Relaxed structures: amorphous Al67Mg33 oxide

A learned potential made each cell by melting and quenching, and DFT then relaxed it at 0 K.

A cell of the glass, with its volume free (Al28Mg14O56), relaxed in r2SCAN+rVV10:
98
Lattice="10.4623 0 0 0 10.4623 0 0 0 10.4623" pbc="T T T"
Al 7.469 6.659 0.045
O 9.132 6.892 0.483
Al 4.399 8.079 0.505
O 4.279 2.105 0.576
O 1.608 5.813 0.574
Mg 8.618 10.276 0.581
O 2.567 8.402 0.724
Al 1.542 9.839 0.693
O 10.419 9.005 0.94
O 0.172 3.401 0.986
Mg 5.044 0.395 1.131
Al 8.962 2.923 1.173
Al 5.24 5.217 1.269
O 6.884 5.825 1.531
O 9.336 1.257 1.728
O 4.177 6.537 1.737
O 7.888 8.8 1.755
O 2.032 0.474 1.91
O 5.103 9.002 2.03
Mg 0.82 1.924 2.079
Al 3.814 2.623 2.168
Mg 2.467 5.465 2.234
Al 9.423 8.092 2.2
O 4.978 3.972 2.509
O 8.344 3.695 2.634
O 2.311 3.406 2.73
Al 8 5.377 2.828
Al 6.648 9.142 2.894
O 4.382 1.227 3.079
O 9.388 6.489 3.128
O 6.936 0.364 3.377
Mg 4.388 7.657 3.447
Mg 2.752 0.144 3.633
Mg 8.904 0.691 3.59
O 9.669 9.216 3.626
O 1.859 5.954 4.006
O 0.947 1.618 4.201
Al 5.485 4.285 4.18
Al 5.683 1.182 4.287
O 6.433 8.141 4.339
Al 1.44 3.336 4.385
O 7.087 5.116 4.401
Al 0.137 6.014 4.419
O 3.234 8.869 4.363
O 10.4 4.28 4.635
O 4.524 5.735 4.578
Mg 8.506 3.652 4.908
O 5.505 2.774 5.041
O 8.74 1.746 5.213
Al 9.745 8.766 5.295
Al 2.94 5.489 5.38
O 2.745 3.728 5.52
O 5.348 0.052 5.594
Mg 6.047 6.493 5.629
O 2.875 0.679 5.683
O 10.348 7.174 5.683
Al 1.117 0.825 5.834
Al 3.773 9.521 5.895
Al 6.42 9.163 6.017
O 8.233 9.127 6.165
O 0.442 9.714 6.193
Mg 3.963 2.295 6.446
O 5.074 8.074 6.393
O 2.647 6.468 6.749
Al 9.212 2.109 6.859
O 0.506 1.947 7.028
Mg 1.313 7.934 7.014
O 8.484 3.694 7.12
O 5.259 5.79 7.346
O 3.045 8.942 7.41
Al 4.038 7.192 7.598
Al 8.298 9.856 7.794
O 6.533 9.647 7.853
O 8.483 1.077 8.042
O 3.44 1.68 8.241
O 5.574 3.071 8.401
Mg 1.499 1.96 8.715
Al 5.814 4.819 8.656
Al 8.722 4.319 8.768
Mg 3.154 10.286 8.787
O 10.334 4.768 8.981
O 0.887 7.652 8.955
Mg 7.017 1.895 9.119
O 7.413 5.517 9.124
O 8.783 9.063 9.248
O 3.773 7.12 9.366
Al 4.015 2.932 9.488
Al 6.179 9.436 9.534
O 1.444 0.231 9.648
O 2.318 3.494 9.634
Al 9.983 8.019 9.924
Al 2.162 7.106 10.026
O 4.511 9.7 10.024
O 8.202 3.136 10.062
Al 0.957 4.397 10.243
O 4.869 4.639 10.158
O 6.177 7.799 10.214
O 6.819 0.38 10.418

A cell of the glass, with its volume free (Al28Mg14O56), relaxed in r2SCAN+rVV10:
98
Lattice="10.1375 0 0 0 10.1375 0 0 0 10.1375" pbc="T T T"
O 4.485 7.942 0.284
O 3.504 2.455 0.45
O 9.119 3.955 0.357
Al 0.745 6.921 0.357
O 4.932 4.91 0.519
Al 9.019 0.13 0.817
Al 7.896 2.768 0.828
Al 7.911 7.606 0.815
Al 5.334 6.499 0.934
O 3.029 10.021 0.948
O 1.4 5.285 1.037
Mg 5.548 9.673 1.081
Mg 5.272 3.295 1.416
O 9.351 6.604 1.351
O 7.412 9.25 1.498
Al 9.916 4.855 1.659
Al 3.393 8.29 1.704
Al 3.249 1.412 1.836
O 8.67 1.58 1.906
O 1.7 7.766 1.959
O 6.727 6.746 2.058
O 4.917 1.557 2.436
O 7.119 3.731 2.361
O 4.121 6.722 2.386
O 9.912 9.531 2.36
Mg 2.403 5.823 2.731
O 1.896 1.683 2.82
O 4.572 9.094 2.877
Al 7.077 5.344 3.133
O 10.006 4.064 3.218
Al 0.643 0.617 3.303
O 3.196 4.125 3.331
Al 0.615 8.089 3.444
Mg 7.96 9.378 3.381
Mg 8.434 2.483 3.62
Al 5.246 7.432 3.718
Al 5.62 1.396 4.04
O 0.973 6.426 3.979
O 5.668 5.614 4.139
O 8.353 5.912 4.149
Mg 1.81 3.052 4.249
O 7.226 0.827 4.251
O 1.544 9.484 4.286
Al 4.433 4.437 4.496
O 10.011 1.503 4.632
O 6.74 8.144 4.573
O 9.313 8.529 4.631
Mg 3.476 9.478 4.616
Al 9.974 5.247 4.707
O 5.257 2.931 4.872
O 3.976 7.672 4.957
O 8.265 3.391 5.356
Al 8.249 7.258 5.353
O 4.865 0.484 5.455
O 0.794 3.991 5.733
Mg 0.193 9.896 5.827
O 2.748 2.037 5.852
Mg 6.588 9.682 5.902
O 3.732 4.935 5.997
Al 9.759 2.68 6.1
O 9.548 6.23 6.232
Al 4.552 2.097 6.327
Al 3.719 6.662 6.302
Al 7.368 3.568 6.825
O 2.136 6.818 7.037
O 0.343 1.338 7.15
O 7.593 7.71 7.075
O 6.228 2.313 7.23
Mg 2.129 4.665 7.187
Al 0.459 7.068 7.397
O 10.106 8.752 7.356
Al 2.105 1.827 7.493
O 7.517 0.094 7.563
O 4.838 7.16 7.567
O 6.812 4.994 7.727
O 8.904 3.224 7.762
O 3.921 2.495 7.977
Al 6.449 6.73 7.987
Al 8.535 8.916 8.105
O 2.666 0.409 8.465
O 1.337 3.046 8.623
Al 6.808 1.361 8.697
O 3.263 5.122 8.721
Al 9.936 2.025 8.848
Mg 5.049 4.155 8.831
Mg 8.749 4.95 8.827
O 0.039 6.246 8.911
Mg 3.363 7.083 8.893
Al 3.98 1.301 9.289
O 5.47 0.454 9.477
O 8.37 1.402 9.611
O 1.774 8.047 9.577
O 6.861 6.838 9.699
O 8.901 8.719 9.823
Al 1.776 9.765 9.769
O 6.417 2.835 9.929
Mg 2.404 4.043 10.023
O 0.462 0.723 10.056
